Relaxed structures from a DFT study of these cases:
- an O vacancy with added N near the interface of amorphous SiO2 on amorphous InGaZnO4 (model 2)
- an O vacancy near the interface of amorphous SiO2 on amorphous InGaZnO4 (model 2)

They can include metastable forms and reference structures, such as a clean host or a free molecule. Learned potentials proposed many of the starting structures, and made any amorphous part.

A periodic cell (Ga20In20NO149Si35Zn20, charge +1), relaxed in r2SCAN:
245
Lattice="11 0 0 0 11 0 0 0 26.7144" pbc="T T T"
O 6.957 1.451 0.098
In 8.403 5.783 0.104
In 10.978 9.037 0.072
O 3.494 9.054 0.125
Zn 8.995 1.157 0.236
O 7.233 3.953 0.52
Zn 10.702 3.517 0.63
O 6.726 6.919 0.749
O 6.764 9.491 0.905
Zn 5.881 0.194 0.978
O 9.722 10.544 0.991
Ga 2.533 10.512 1.126
Zn 2.641 7.553 1.225
O 9.708 7.796 1.275
O 3.955 6.254 1.687
O 4.219 0.04 1.795
O 9.506 2.398 1.779
Zn 2.33 2.549 1.759
O 1.431 9.162 1.817
O 0.998 4.069 2.019
O 9.075 5.319 2.096
O 1.607 0.843 2.165
In 8.467 9.233 2.264
Zn 10.693 6.572 2.365
Zn 10.54 0.732 2.458
In 7.878 3.442 2.587
In 5.717 6.672 2.594
O 1.481 6.833 2.941
O 3.533 3.341 2.96
In 2.843 5.257 3.198
O 6.588 1.997 3.346
O 7.466 7.646 3.461
Ga 4.559 10.269 3.47
O 8.931 10.818 3.541
O 6.744 5.074 3.646
Ga 1.624 8.589 3.648
O 3.527 8.764 3.716
In 0.058 3.626 3.817
Ga 8.484 5.985 3.843
O 6.36 10.192 3.762
Zn 4.81 2.406 4.023
Zn 1.904 0.833 4.273
O 0.151 1.649 4.253
Ga 7.354 0.675 4.426
O 9.134 4.077 4.406
O 4.438 6.272 4.421
O 10.064 6.739 4.423
O 3.849 0.638 4.487
O 0.906 10.019 4.621
O 1.541 4.654 5.085
Zn 6.88 8.689 5.123
Zn 10.075 0.101 5.157
Ga 5.727 5.158 5.34
Ga 3.716 7.73 5.462
O 1.788 7.787 5.548
O 8.62 1.356 5.645
O 4.563 3.657 5.596
O 5.026 9.029 5.976
Ga 2.764 3.628 6.138
In 0.244 6.351 6.122
O 6.649 6.748 6.139
O 8.303 9.583 6.107
O 6.165 0.983 6.233
O 2.359 1.81 6.286
In 9.021 3.258 6.412
O 7.034 4.242 6.423
In 4.291 0.096 6.509
Ga 1.082 9.494 6.467
O 10.976 10.984 6.938
O 3.975 6.686 7.037
O 9.548 5.326 7.13
Zn 7.848 0.4 7.284
Zn 6.139 2.701 7.271
Ga 7.728 5.808 7.341
O 2.684 9.899 7.262
Ga 0.884 1.498 7.415
O 10.877 3.032 7.413
O 10.864 8.33 7.447
Zn 5.562 7.766 7.5
Ga 9.046 8.85 7.581
O 2.804 4.123 7.901
O 8.038 2.284 8.131
O 1.068 6.114 8.188
Ga 2.972 5.958 8.365
O 8.202 7.42 8.379
O 4.418 0.635 8.587
Zn 10.978 4.532 8.645
O 8.371 10.143 8.788
Zn 3.336 2.515 8.871
O 5.404 3.079 9.015
O 1.656 1.454 9.093
O 7.193 5.26 9.094
O 5.413 8.737 9.08
Ga 0.664 7.828 9.228
In 3.539 9.729 9.165
O 2.579 7.764 9.557
Ga 8.598 2.726 9.803
O 4.163 5.762 9.82
Ga 8.717 6.196 9.833
Ga 5.652 4.658 9.937
O 0.517 9.593 10.027
Zn 9.853 10.592 9.994
O 9.947 1.526 10.186
O 9.499 4.405 10.152
O 10.338 7.086 10.257
In 7.056 8.973 10.287
In 5.275 1.35 10.424
Ga 0.681 2.02 10.518
O 3.689 2.651 10.857
O 1.043 3.829 10.861
O 7.356 2.191 11.1
Ga 3.712 7.112 11.119
O 3.511 10.62 11.055
O 7.895 7.15 11.206
O 6.119 10.644 11.324
O 8.757 9.765 11.52
Ga 2.744 3.932 11.659
In 1.584 10.146 11.73
O 5.898 4.769 11.78
Zn 10.584 4.707 11.911
O 5.31 7.873 11.891
O 0.902 1.122 12.097
O 2.979 5.716 12.23
In 9.668 7.975 12.26
O 2.722 8.302 12.284
In 7.695 0.443 12.4
Zn 6.925 3.411 12.678
In 4.436 9.681 12.735
In 6.708 6.441 12.792
O 10.779 6.32 12.879
Zn 1.473 7.067 13.118
O 0.302 9.1 13.299
O 2.612 3.448 13.443
O 6.236 1.829 13.484
O 10.337 3.479 13.618
O 8.08 4.76 13.563
O 2.435 10.544 13.794
O 8.965 0.744 13.901
In 0.959 2.129 13.877
O 8.191 7.6 13.886
In 3.502 5.12 14.226
O 5.602 10.47 14.229
O 5.312 6.246 14.46
Si 1.132 9.905 14.47
Si 9.183 4.114 14.592
Si 5.647 0.998 14.751
O 0.164 0.102 15.025
O 2.213 6.542 15.073
Si 9.524 0.016 15.19
O 4.186 1.58 15.179
Si 8.224 8.114 15.418
O 8.985 9.523 15.413
O 8.301 3.071 15.477
O 4.07 8.297 15.646
O 1.646 2.471 15.735
Si 5.326 7.269 15.744
O 1.457 8.966 15.747
O 9.894 5.015 15.775
O 6.666 8.109 15.913
Si 2.551 7.826 15.994
O 6.598 1.181 16.073
Si 3.184 2.428 16.086
O 3.872 4.014 16.142
O 9.191 0.83 16.545
Si 7.979 1.895 16.528
O 8.991 7.263 16.559
O 5.007 6.286 17.006
Si 9.473 5.834 17.104
Si 4.626 4.774 17.404
O 3.221 1.927 17.619
O 2.515 7.587 17.615
O 5.921 3.974 17.834
O 7.946 2.475 18.046
O 8.291 5.114 17.953
O 10.672 6.083 18.207
O 0.814 0.636 18.305
Si 7.388 3.904 18.524
O 3.59 4.817 18.637
Si 2.043 1.672 18.68
Si 2.562 8.044 19.121
O 1.351 3.044 19.19
O 9.917 9.66 19.213
O 3.272 9.409 19.502
Si 10.928 10.926 19.481
Si 10.953 6.327 19.785
O 2.913 1.034 19.899
O 7.252 4.009 20.128
N 1.367 7.36 20.139
Si 3.658 5.25 20.181
O 3.015 6.818 20.171
O 10.064 1.033 20.305
O 9.897 7.364 20.447
O 1.08 10.283 20.456
Si 2.658 10.578 20.515
O 0.147 4.926 20.557
Si 9.375 8.905 20.596
Si 1.232 3.711 20.654
O 5.13 5.421 20.739
O 7.784 8.912 20.954
O 2.662 4.387 21.06
Si 6.393 4.582 21.38
O 7.821 0.441 21.707
Si 9.444 0.508 21.725
O 0.976 2.578 21.747
O 9.919 9.912 21.789
O 3.228 10.519 21.984
Si 7.275 9.95 22.147
O 5.747 3.37 22.223
O 5.677 9.843 22.234
O 7.258 5.583 22.265
O 9.987 1.426 22.927
Si 4.473 10.61 23.003
Si 0.414 2.156 23.2
O 4.979 1.108 23.309
O 9.559 4.997 23.374
O 8.821 7.43 23.366
Si 8.226 5.923 23.532
Si 5.283 2.663 23.594
O 7.875 9.763 23.645
O 1.343 1.158 24.07
O 0.422 3.466 24.113
O 3.891 3.301 24.172
O 0.907 5.984 24.259
Si 8.874 8.699 24.381
O 3.958 9.922 24.354
Si 10.735 4.873 24.46
O 6.441 2.888 24.714
O 3.168 7.374 24.767
O 10.312 9.197 24.834
O 7.535 5.685 24.937
Si 2.023 6.378 25.37
Si 3.987 8.655 25.363
O 5.558 8.277 25.457
Si 1.179 1.255 25.697
Si 3.432 3.515 25.712
O 8.136 8.247 25.773
O 2.743 4.966 25.876
O 10.204 4.868 26.011
O 10.757 1.846 26.184
O 2.348 2.367 26.26
Si 6.356 2.927 26.347
O 1.509 10.8 26.297
Si 6.722 8.259 26.549
O 4.747 3.185 26.643
O 1.277 7.142 26.581

A periodic cell (Ga20In20NO149Si35Zn20, charge -1), relaxed in r2SCAN:
245
Lattice="11 0 0 0 11 0 0 0 26.7144" pbc="T T T"
In 8.392 5.76 0.077
In 10.989 9.028 0.068
Zn 9.03 1.157 0.234
O 6.988 1.441 0.172
O 3.523 9.038 0.159
Zn 10.735 3.507 0.611
O 7.245 3.94 0.554
O 6.716 6.893 0.756
O 6.797 9.468 0.905
Zn 5.891 0.151 0.967
O 9.742 10.546 1.002
Ga 2.546 10.508 1.107
Zn 2.656 7.548 1.234
O 9.738 7.822 1.32
Zn 2.362 2.54 1.71
O 3.955 6.23 1.693
O 4.231 0.04 1.797
O 9.545 2.408 1.798
O 1.44 9.167 1.818
O 1.025 4.066 2.016
O 9.077 5.328 2.096
O 1.632 0.841 2.166
In 8.484 9.233 2.273
Zn 10.569 0.722 2.446
Zn 10.703 6.552 2.357
In 7.895 3.431 2.594
In 5.716 6.655 2.595
O 1.485 6.825 2.945
O 3.528 3.312 2.968
In 2.832 5.231 3.187
O 6.602 2.003 3.382
O 7.462 7.639 3.462
Ga 4.562 10.257 3.468
O 8.931 10.82 3.549
O 6.748 5.064 3.644
Ga 1.625 8.582 3.64
O 3.531 8.75 3.711
In 0.053 3.601 3.787
Ga 8.487 5.984 3.834
O 6.362 10.186 3.761
Zn 4.812 2.388 4.025
Zn 1.917 0.827 4.266
O 0.159 1.632 4.251
Ga 7.357 0.664 4.444
O 9.143 4.065 4.407
O 4.429 6.25 4.417
O 10.06 6.735 4.432
O 3.858 0.619 4.498
O 0.915 10.008 4.619
O 1.532 4.634 5.075
Zn 6.879 8.677 5.12
Zn 10.082 0.092 5.153
Ga 5.724 5.135 5.328
Ga 3.712 7.71 5.456
O 1.785 7.772 5.546
O 4.557 3.641 5.596
O 8.63 1.343 5.662
O 5.024 9.008 5.966
Ga 2.755 3.616 6.133
In 0.236 6.326 6.126
O 6.637 6.725 6.121
O 8.302 9.568 6.101
O 6.171 0.958 6.237
O 2.355 1.797 6.281
In 9.033 3.246 6.421
O 7.035 4.217 6.402
In 4.298 0.067 6.519
Ga 1.083 9.475 6.464
O 10.98 10.968 6.929
O 3.967 6.671 7.032
O 9.542 5.303 7.12
Zn 7.855 0.388 7.301
Zn 6.145 2.684 7.267
Ga 7.728 5.79 7.316
O 2.684 9.878 7.266
Ga 0.882 1.481 7.414
O 10.887 3.022 7.422
O 10.858 8.317 7.44
Zn 5.563 7.74 7.492
Ga 9.038 8.837 7.583
O 2.794 4.115 7.893
O 8.032 2.274 8.136
O 1.053 6.091 8.182
O 8.19 7.396 8.345
Ga 2.956 5.955 8.364
O 4.412 0.617 8.589
Zn 0.006 4.493 8.698
O 8.358 10.122 8.788
Zn 3.329 2.502 8.859
O 5.386 3.065 8.994
O 5.407 8.738 9.047
O 1.661 1.426 9.085
O 7.172 5.242 9.055
Ga 0.643 7.816 9.227
In 3.53 9.712 9.182
O 2.553 7.747 9.547
Ga 8.583 2.694 9.821
O 4.147 5.755 9.811
Ga 8.692 6.17 9.811
Ga 5.635 4.647 9.91
O 0.473 9.572 10.033
Zn 9.802 10.575 10.042
O 9.954 1.508 10.151
O 9.472 4.381 10.151
O 10.306 7.064 10.225
In 7.008 8.947 10.312
In 5.262 1.348 10.432
Ga 0.685 1.991 10.513
O 3.668 2.64 10.839
O 1.029 3.818 10.808
O 7.336 2.145 11.103
Ga 3.676 7.078 11.141
O 3.474 10.583 11.067
O 7.86 7.121 11.17
O 6.072 10.625 11.302
O 8.703 9.737 11.531
Ga 2.725 3.92 11.657
O 5.902 4.738 11.732
In 1.546 10.112 11.736
Zn 10.566 4.671 11.916
O 5.284 7.871 11.864
O 0.897 1.103 12.092
O 2.975 5.681 12.242
In 9.646 7.945 12.246
O 2.682 8.261 12.281
In 7.58 0.381 12.476
Zn 6.923 3.394 12.667
O 10.778 6.306 12.834
In 6.676 6.41 12.769
In 4.36 9.63 12.789
Zn 1.453 7.052 13.221
O 0.288 9.068 13.292
O 2.57 3.415 13.42
O 6.148 1.861 13.48
O 8.084 4.747 13.496
O 10.332 3.474 13.597
O 8.991 0.745 13.824
O 8.159 7.584 13.816
O 2.426 10.497 13.788
In 0.933 2.1 13.889
O 5.622 10.496 14.163
In 3.438 5.07 14.286
O 5.276 6.191 14.388
Si 1.125 9.856 14.483
Si 9.164 4.114 14.566
Si 5.595 1.009 14.757
O 0.153 0.072 14.988
Si 9.509 0.003 15.133
O 2.159 6.509 15.095
O 4.132 1.523 15.234
O 8.923 9.525 15.304
O 8.271 3.036 15.39
Si 8.166 8.109 15.35
O 4.027 8.231 15.523
O 1.621 2.463 15.729
O 9.828 5.026 15.739
Si 5.288 7.221 15.683
O 1.433 8.913 15.739
O 6.597 8.124 15.782
O 6.587 1.168 16.04
Si 2.536 7.782 16.075
Si 3.142 2.403 16.151
O 3.852 3.975 16.153
O 9.177 0.817 16.476
Si 7.972 1.888 16.484
O 8.903 7.262 16.482
O 5.07 6.208 16.921
Si 9.388 5.846 17.088
Si 4.611 4.748 17.437
O 2.65 7.589 17.634
O 3.155 1.943 17.679
O 8.141 5.11 17.825
O 5.87 3.876 17.862
O 7.966 2.466 17.985
O 10.522 6.097 18.175
O 0.76 0.766 18.421
Si 7.365 3.872 18.498
O 3.593 4.842 18.648
Si 2.017 1.769 18.818
O 1.387 3.182 19.265
Si 2.553 7.938 19.261
O 9.87 9.766 19.265
O 3.069 9.491 19.483
Si 10.875 0.023 19.581
Si 10.875 6.562 19.743
N 1.126 7.563 19.891
O 2.908 1.101 19.993
O 3.772 7.085 19.956
O 7.351 3.909 20.107
Si 3.751 5.502 20.143
O 9.926 1.11 20.359
O 9.558 7.359 20.39
O 0.003 5.081 20.515
Si 2.583 10.607 20.538
Si 1.206 4.02 20.648
Si 9.291 8.936 20.587
O 0.982 10.551 20.67
O 5.186 5.167 20.758
O 2.588 4.802 21.013
O 7.691 9.06 20.96
Si 6.465 4.44 21.362
Si 9.416 0.549 21.797
O 1.007 2.871 21.792
O 9.82 9.933 21.838
O 7.793 0.533 21.93
O 3.198 10.531 22.012
Si 7.251 10.005 22.221
O 5.915 3.204 22.255
O 7.302 5.468 22.262
O 5.658 9.884 22.335
O 10.073 1.471 22.952
Si 4.41 10.614 23.037
Si 0.481 2.251 23.168
O 9.584 4.946 23.42
O 8.822 7.373 23.386
O 4.901 1.094 23.456
Si 8.237 5.858 23.516
Si 5.337 2.626 23.624
O 7.835 9.703 23.722
O 1.411 1.218 24.037
O 3.983 3.377 24.189
O 0.462 3.458 24.24
O 0.917 5.992 24.293
Si 8.872 8.646 24.382
O 3.9 9.906 24.394
Si 10.761 4.87 24.495
O 6.484 2.829 24.77
O 3.2 7.343 24.819
O 7.527 5.625 24.926
O 10.305 9.161 24.851
Si 2.038 6.365 25.396
Si 3.997 8.647 25.381
O 5.576 8.291 25.469
Si 1.219 1.264 25.655
Si 3.475 3.525 25.713
O 8.168 8.16 25.802
O 2.749 4.953 25.918
O 10.223 4.893 26.054
O 10.802 1.822 26.216
O 2.396 2.359 26.26
O 1.54 10.805 26.271
Si 6.374 2.903 26.385
O 1.289 7.135 26.608
Si 6.743 8.232 26.551
O 4.767 3.179 26.679

A periodic cell (Ga20In20NO149Si35Zn20, net moment 1 μB), relaxed in r2SCAN:
245
Lattice="11 0 0 0 11 0 0 0 26.7144" pbc="T T T"
In 8.408 5.787 0.098
In 10.991 9.027 0.062
Zn 9.029 1.155 0.238
O 6.99 1.451 0.158
O 3.518 9.043 0.152
O 7.25 3.955 0.545
Zn 10.729 3.511 0.619
O 6.715 6.911 0.745
O 6.798 9.487 0.904
Zn 5.902 0.179 0.997
O 9.746 10.539 0.993
Ga 2.544 10.51 1.112
Zn 2.658 7.552 1.24
O 9.725 7.799 1.286
Zn 2.357 2.541 1.729
O 3.958 6.235 1.689
O 4.229 0.04 1.797
O 9.54 2.404 1.792
O 1.436 9.167 1.815
O 1.023 4.065 2.017
O 9.083 5.324 2.1
O 1.626 0.841 2.162
In 8.487 9.227 2.266
Zn 10.703 6.559 2.359
Zn 10.566 0.721 2.451
In 7.895 3.433 2.59
In 5.721 6.656 2.591
O 1.486 6.828 2.942
O 3.538 3.322 2.963
In 2.838 5.238 3.189
O 6.601 1.995 3.36
O 7.468 7.639 3.456
Ga 4.562 10.257 3.468
O 8.937 10.815 3.54
O 6.751 5.065 3.643
Ga 1.625 8.584 3.642
O 3.531 8.751 3.708
In 0.059 3.607 3.796
Ga 8.49 5.982 3.84
O 6.364 10.186 3.756
Zn 4.818 2.392 4.021
Zn 1.916 0.827 4.269
O 0.16 1.635 4.251
Ga 7.359 0.665 4.433
O 9.144 4.068 4.407
O 4.436 6.255 4.416
O 10.064 6.739 4.428
O 3.858 0.624 4.491
O 0.914 10.011 4.619
O 1.54 4.639 5.076
Zn 6.883 8.679 5.114
Zn 10.083 0.092 5.152
Ga 5.728 5.14 5.33
Ga 3.716 7.713 5.455
O 1.79 7.775 5.545
O 8.629 1.344 5.65
O 4.564 3.642 5.594
O 5.028 9.012 5.963
Ga 2.763 3.616 6.131
In 0.244 6.333 6.121
O 6.647 6.731 6.123
O 8.305 9.57 6.098
O 6.173 0.964 6.23
O 2.359 1.798 6.281
In 9.031 3.246 6.414
O 7.038 4.224 6.407
In 4.299 0.075 6.511
Ga 1.085 9.479 6.463
O 10.98 10.97 6.932
O 3.975 6.673 7.031
O 9.549 5.308 7.123
Zn 7.856 0.389 7.289
Zn 6.145 2.687 7.263
Ga 7.731 5.793 7.323
O 2.687 9.883 7.26
Ga 0.886 1.483 7.412
O 10.886 3.021 7.415
O 10.864 8.318 7.44
Zn 5.567 7.747 7.488
Ga 9.045 8.838 7.577
O 2.802 4.114 7.892
O 8.038 2.272 8.131
O 1.063 6.096 8.18
Ga 2.966 5.951 8.36
O 8.198 7.402 8.356
O 4.418 0.62 8.583
Zn 10.994 4.507 8.668
O 8.367 10.126 8.783
Zn 3.334 2.503 8.86
O 5.398 3.066 8.998
O 1.661 1.433 9.086
O 7.183 5.245 9.068
O 5.414 8.736 9.052
Ga 0.655 7.815 9.223
In 3.537 9.713 9.168
O 2.568 7.748 9.547
Ga 8.594 2.702 9.81
O 4.154 5.75 9.813
Ga 8.707 6.175 9.815
Ga 5.645 4.646 9.917
O 0.493 9.573 10.028
Zn 9.828 10.578 10.014
O 9.488 4.386 10.148
O 9.955 1.511 10.168
O 10.325 7.065 10.236
In 7.033 8.952 10.293
In 5.271 1.344 10.421
Ga 0.688 1.999 10.514
O 3.682 2.64 10.842
O 1.041 3.817 10.832
O 7.348 2.159 11.098
Ga 3.691 7.086 11.127
O 3.491 10.594 11.053
O 7.878 7.128 11.179
O 6.094 10.627 11.307
O 8.729 9.743 11.52
Ga 2.741 3.92 11.656
O 5.902 4.745 11.748
In 1.565 10.12 11.729
Zn 10.581 4.684 11.908
O 5.297 7.867 11.863
O 0.908 1.106 12.093
O 2.978 5.692 12.238
In 9.659 7.952 12.244
O 2.703 8.273 12.278
In 7.635 0.405 12.433
Zn 6.922 3.395 12.669
In 6.687 6.42 12.769
In 4.397 9.65 12.752
O 10.779 6.307 12.855
Zn 1.465 7.055 13.175
O 0.302 9.073 13.293
O 2.603 3.42 13.428
O 6.188 1.838 13.48
O 8.082 4.745 13.523
O 10.344 3.473 13.603
O 8.989 0.737 13.847
O 8.168 7.587 13.832
O 2.443 10.505 13.787
In 0.955 2.109 13.881
O 5.612 10.474 14.187
In 3.467 5.088 14.261
O 5.287 6.222 14.412
Si 1.14 9.867 14.473
Si 9.176 4.106 14.569
Si 5.62 0.991 14.752
O 0.172 0.08 14.994
O 2.179 6.515 15.092
Si 9.529 10.997 15.143
O 4.162 1.534 15.226
O 8.967 9.511 15.338
O 8.294 3.04 15.422
Si 8.181 8.113 15.361
O 4.041 8.249 15.608
O 1.642 2.473 15.729
O 9.855 5.019 15.75
Si 5.307 7.24 15.709
O 1.443 8.93 15.745
O 6.617 8.138 15.817
O 6.604 1.155 16.046
Si 3.17 2.415 16.127
O 3.884 3.987 16.146
Si 2.533 7.788 16.054
O 9.197 0.806 16.494
Si 7.988 1.872 16.489
O 8.903 7.251 16.505
O 5.082 6.227 16.957
Si 9.403 5.837 17.08
Si 4.644 4.747 17.424
O 2.559 7.571 17.641
O 3.179 1.958 17.664
O 5.907 3.894 17.87
O 8.215 5.086 17.887
O 7.975 2.44 18
O 10.558 6.135 18.175
O 0.767 0.771 18.393
Si 7.395 3.848 18.516
O 3.617 4.832 18.641
Si 2.026 1.774 18.775
O 1.386 3.181 19.248
Si 2.611 7.96 19.215
O 9.9 9.751 19.244
O 3.065 9.492 19.461
Si 10.878 0.038 19.552
Si 10.826 6.502 19.746
O 2.9 1.107 19.969
O 3.665 7.036 20.011
N 1.161 7.529 19.979
O 7.373 3.885 20.127
Si 3.784 5.438 20.143
O 9.94 1.118 20.338
O 9.615 7.399 20.384
O 0.081 5.095 20.533
Si 2.587 10.627 20.53
Si 9.282 8.975 20.583
O 0.989 10.503 20.614
Si 1.247 3.964 20.659
O 5.239 5.209 20.73
O 7.691 9.063 20.945
O 2.629 4.741 21.021
Si 6.489 4.439 21.373
Si 9.408 0.573 21.78
O 1.008 2.829 21.784
O 9.83 9.959 21.814
O 7.785 0.54 21.881
O 3.206 10.527 21.989
O 5.88 3.225 22.249
Si 7.244 10.019 22.212
O 7.324 5.468 22.264
O 5.653 9.884 22.316
O 10.054 1.491 22.936
Si 4.412 10.616 23.036
Si 0.472 2.245 23.184
O 4.905 1.098 23.431
O 9.609 4.985 23.406
O 8.803 7.403 23.361
Si 8.251 5.878 23.526
Si 5.325 2.635 23.628
O 7.852 9.738 23.698
O 1.395 1.208 24.039
O 3.966 3.369 24.188
O 0.466 3.473 24.218
O 0.935 5.999 24.284
Si 8.871 8.666 24.377
O 3.885 9.904 24.375
Si 10.772 4.887 24.499
O 6.48 2.843 24.759
O 3.212 7.344 24.811
O 10.312 9.162 24.833
O 7.555 5.642 24.935
Si 2.05 6.37 25.398
Si 3.996 8.653 25.379
O 5.579 8.32 25.456
Si 1.215 1.263 25.665
Si 3.471 3.524 25.72
O 8.158 8.193 25.786
O 2.752 4.955 25.919
O 10.231 4.899 26.05
O 10.796 1.831 26.201
O 2.392 2.358 26.256
O 1.537 10.802 26.27
Si 6.38 2.915 26.381
Si 6.739 8.255 26.549
O 1.296 7.143 26.601
O 4.771 3.181 26.672

A periodic cell (Ga20In20NO149Si35Zn20, charge +1), relaxed in r2SCAN:
245
Lattice="11 0 0 0 11 0 0 0 26.7144" pbc="T T T"
O 6.992 1.442 0.146
In 8.381 5.757 0.067
In 0.009 9.042 0.095
Zn 9.032 1.173 0.232
O 3.54 9.058 0.168
O 7.258 3.934 0.531
Zn 10.733 3.53 0.612
O 6.711 6.894 0.748
O 6.808 9.475 0.915
Zn 5.899 0.16 0.957
O 9.745 10.568 1.031
Ga 2.566 10.523 1.124
Zn 2.672 7.565 1.244
O 9.754 7.85 1.343
Zn 2.364 2.551 1.709
O 3.958 6.234 1.687
O 4.249 0.054 1.809
O 9.553 2.416 1.796
O 1.456 9.185 1.83
O 1.031 4.072 2.016
O 9.082 5.335 2.083
O 1.644 0.852 2.193
In 8.477 9.229 2.294
Zn 10.708 6.557 2.36
Zn 10.574 0.738 2.46
In 7.897 3.433 2.582
In 5.723 6.646 2.59
O 1.494 6.836 2.936
O 3.527 3.311 2.976
In 2.834 5.236 3.179
O 6.617 2 3.386
O 7.47 7.631 3.462
Ga 4.587 10.25 3.467
O 6.758 5.057 3.635
Ga 1.632 8.586 3.648
O 8.967 10.835 3.555
O 3.542 8.753 3.717
In 0.063 3.602 3.788
Ga 8.496 5.977 3.83
O 6.393 10.177 3.763
Zn 4.82 2.383 4.012
O 0.152 1.624 4.249
Zn 1.933 0.846 4.3
O 9.149 4.053 4.399
O 4.44 6.239 4.411
O 10.073 6.721 4.427
O 3.883 0.607 4.508
Ga 7.352 0.668 4.46
O 0.904 10.01 4.631
O 1.543 4.638 5.068
Zn 6.903 8.655 5.127
Zn 10.091 0.043 5.165
Ga 5.736 5.125 5.32
Ga 3.727 7.699 5.45
O 1.798 7.772 5.541
O 4.578 3.623 5.6
O 8.665 1.309 5.675
O 5.051 8.991 5.965
Ga 2.768 3.614 6.114
In 0.249 6.317 6.122
O 6.651 6.714 6.118
O 8.354 9.548 6.077
O 6.215 0.943 6.224
O 2.331 1.801 6.23
In 9.047 3.248 6.412
O 7.052 4.206 6.391
In 4.344 0.028 6.514
Ga 1.102 9.459 6.471
O 10.989 10.962 6.926
O 3.979 6.656 7.023
O 9.555 5.298 7.117
Zn 6.149 2.682 7.248
Zn 7.883 0.377 7.319
Ga 7.74 5.78 7.313
O 2.702 9.877 7.257
Ga 0.891 1.483 7.401
O 10.884 3.011 7.427
O 10.88 8.306 7.443
Zn 5.573 7.716 7.497
Ga 9.058 8.816 7.578
O 2.808 4.09 7.881
O 8.027 2.266 8.125
O 1.073 6.074 8.173
O 8.2 7.385 8.348
Ga 2.973 5.934 8.354
O 4.438 0.602 8.572
Zn 0.028 4.482 8.699
Zn 3.361 2.486 8.848
O 8.378 10.106 8.778
O 5.398 3.044 8.982
O 5.422 8.73 9.043
O 1.689 1.421 9.062
O 7.189 5.222 9.051
Ga 0.667 7.796 9.225
In 3.539 9.694 9.172
O 2.578 7.727 9.538
Ga 8.602 2.675 9.812
O 4.162 5.728 9.8
Ga 8.716 6.147 9.805
Ga 5.654 4.628 9.906
O 0.506 9.554 10.03
Zn 9.831 10.548 10.031
O 9.973 1.484 10.128
O 9.489 4.358 10.146
O 10.332 7.04 10.221
In 7.031 8.915 10.305
In 5.276 1.304 10.433
Ga 0.703 1.968 10.495
O 3.697 2.623 10.822
O 1.047 3.795 10.795
O 7.349 2.115 11.087
Ga 3.706 7.058 11.124
O 3.502 10.581 11.052
O 7.888 7.095 11.167
O 6.099 10.59 11.316
O 8.733 9.711 11.52
Ga 2.741 3.901 11.637
O 5.905 4.71 11.731
In 1.576 10.091 11.736
Zn 10.58 4.644 11.905
O 5.315 7.838 11.853
O 0.917 1.08 12.074
O 2.989 5.664 12.229
In 9.673 7.92 12.237
O 2.72 8.248 12.268
In 7.629 0.365 12.456
Zn 6.915 3.356 12.657
O 10.798 6.274 12.83
In 6.705 6.378 12.756
In 4.407 9.617 12.756
Zn 1.48 7.02 13.165
O 0.32 9.029 13.302
O 2.607 3.381 13.401
O 6.171 1.809 13.475
O 8.095 4.705 13.479
O 10.354 3.438 13.586
O 9.025 0.722 13.822
O 8.19 7.548 13.816
O 2.449 10.477 13.786
In 0.962 2.07 13.872
O 5.615 10.45 14.189
In 3.48 5.035 14.253
O 5.312 6.154 14.391
Si 9.171 4.063 14.54
Si 1.153 9.831 14.482
Si 5.61 0.967 14.758
O 0.183 0.041 15
O 2.196 6.477 15.073
Si 9.539 10.981 15.132
O 4.157 1.51 15.248
Si 8.201 8.089 15.34
O 8.954 9.501 15.305
O 8.278 3 15.381
O 4.08 8.198 15.542
O 1.635 2.445 15.719
O 9.825 4.982 15.726
Si 5.339 7.178 15.682
O 6.641 8.085 15.798
O 1.483 8.896 15.754
O 6.604 1.126 16.043
Si 2.58 7.752 16.014
Si 3.154 2.385 16.147
O 3.852 3.965 16.162
O 9.201 0.792 16.479
Si 7.986 1.851 16.475
O 8.951 7.249 16.484
O 5.117 6.175 16.934
Si 9.335 5.795 17.041
Si 4.618 4.725 17.437
O 2.718 7.521 17.605
O 3.145 1.94 17.687
O 8.082 5.089 17.785
O 5.835 3.819 17.912
O 7.975 2.443 17.976
O 10.438 5.991 18.21
O 0.738 0.763 18.42
Si 7.349 3.831 18.493
O 3.593 4.894 18.648
Si 1.991 1.769 18.802
Si 2.655 7.975 19.169
O 1.377 3.189 19.272
O 9.809 9.779 19.297
N 1.02 7.668 19.395
O 3.144 9.487 19.458
Si 10.868 0.002 19.575
Si 10.828 6.516 19.699
O 2.85 1.098 20.006
O 7.388 3.902 20.103
O 3.586 7.054 20.102
Si 3.79 5.46 20.165
O 10.009 1.112 20.41
O 9.732 7.413 20.52
Si 2.598 10.593 20.525
O 0.187 5.179 20.561
O 1.003 10.373 20.571
Si 1.282 3.982 20.683
O 5.277 5.266 20.686
Si 9.302 8.98 20.657
O 7.715 9.022 21.03
O 2.701 4.683 21.058
Si 6.509 4.477 21.347
Si 9.434 0.574 21.837
O 0.993 2.861 21.81
O 7.81 0.526 21.915
O 9.86 9.961 21.883
O 3.196 10.482 21.995
O 5.878 3.286 22.24
O 7.366 5.501 22.225
O 5.661 9.895 22.344
Si 7.253 10.014 22.261
O 10.057 1.509 22.993
Si 4.406 10.632 23.033
Si 0.478 2.27 23.211
O 4.87 1.137 23.367
O 9.626 4.985 23.406
O 8.843 7.408 23.394
Si 8.269 5.885 23.51
Si 5.313 2.662 23.601
O 7.847 9.734 23.755
O 1.409 1.226 24.054
O 3.962 3.395 24.186
O 0.491 3.493 24.254
O 0.941 6.027 24.291
Si 8.883 8.668 24.413
O 3.907 9.95 24.403
Si 10.785 4.907 24.504
O 6.468 2.826 24.743
O 3.215 7.378 24.816
O 7.54 5.628 24.901
O 10.31 9.197 24.881
Si 2.059 6.396 25.402
Si 4.011 8.679 25.386
O 5.592 8.331 25.463
Si 1.224 1.279 25.676
Si 3.475 3.547 25.718
O 8.178 8.156 25.816
O 2.761 4.981 25.923
O 10.233 4.925 26.054
O 10.802 1.839 26.215
O 2.395 2.382 26.271
O 1.548 10.823 26.296
Si 6.376 2.904 26.362
O 1.305 7.165 26.61
Si 6.747 8.243 26.558
O 4.774 3.19 26.669
